Relaxed crystal structures

Fe2SnI8 (C2/m), relaxed in r2SCAN+rVV10:
{"group": "C2/m", "cell": {"a": 14.937, "b": 8.477, "c": 7.026, "beta": 94.3}, "sites": [["Fe", "4i", 0.1789, 0, 0.6227], ["Sn", "2a", 0, 0, 0], ["I", "4i", 0.1797, 0, 0.2597], ["I", "4i", 0.339, 0, 0.7537], ["I", "8j", 0.0918, 0.2392, 0.7405]]}

FeSc4I4 (Ibam), relaxed in r2SCAN+rVV10:
{"group": "Ibam", "cell": {"a": 10.627, "b": 19.211, "c": 5.584}, "sites": [["Fe", "4a", 0, 0, 0.25], ["Sc", "8j", 0.1901, -0.0436, 0], ["Sc", "8j", 0.0787, 0.105, 0], ["I", "8j", 0.3552, 0.0817, 0], ["I", "8j", -0.1462, 0.1966, 0]]}

FeHf4I4 (Ibam), relaxed in r2SCAN+rVV10:
{"group": "Ibam", "cell": {"a": 10.995, "b": 19.286, "c": 5.053}, "sites": [["Fe", "4a", 0, 0, 0.25], ["Hf", "8j", 0.1984, -0.0456, 0], ["Hf", "8j", 0.0834, 0.1113, 0], ["I", "8j", 0.3521, 0.0832, 0], ["I", "8j", -0.1426, 0.1982, 0]]}

Th4SnI4 (Ibam), relaxed in r2SCAN+rVV10:
{"group": "Ibam", "cell": {"a": 10.893, "b": 20.033, "c": 5.922}, "sites": [["Sn", "4a", 0, 0, 0.25], ["Th", "8j", 0.2396, -0.0535, 0], ["Th", "8j", 0.1001, 0.1294, 0], ["I", "8j", 0.3891, 0.0876, 0], ["I", "8j", -0.1587, 0.2113, 0]]}

Hf4SnI4 (Ibam), relaxed in r2SCAN+rVV10:
{"group": "Ibam", "cell": {"a": 10.984, "b": 19.267, "c": 5.239}, "sites": [["Sn", "4a", 0, 0, 0.25], ["Hf", "8j", 0.2123, -0.0491, 0], ["Hf", "8j", 0.0893, 0.1198, 0], ["I", "8j", 0.3549, 0.0835, 0], ["I", "8j", -0.1436, 0.1995, 0]]}

Lu4FeI4 (Ibam), relaxed in r2SCAN+rVV10:
{"group": "Ibam", "cell": {"a": 10.627, "b": 19.517, "c": 5.863}, "sites": [["Fe", "4a", 0, 0, 0.25], ["Lu", "8j", 0.1978, -0.0446, 0], ["Lu", "8j", 0.0817, 0.1076, 0], ["I", "8j", 0.3666, 0.0835, 0], ["I", "8j", -0.1513, 0.2002, 0]]}

FeTh4I4 (C2/m), relaxed in r2SCAN+rVV10:
{"group": "C2/m", "cell": {"a": 22.09, "b": 5.943, "c": 10.735, "beta": 114.7}, "sites": [["Fe", "4g", 0, 0.2488, 0], ["Th", "4i", 0.0525, 0, 0.2723], ["Th", "4i", 0.125, 0, 0.0256], ["Th", "4i", 0.3822, 0, 0.793], ["Th", "4i", 0.4513, 0, 0.1921], ["I", "4i", 0.0894, 0, 0.7027], ["I", "4i", 0.2123, 0, 0.3545], ["I", "4i", 0.2959, 0, 0.9738], ["I", "4i", 0.4137, 0, 0.5243]]}
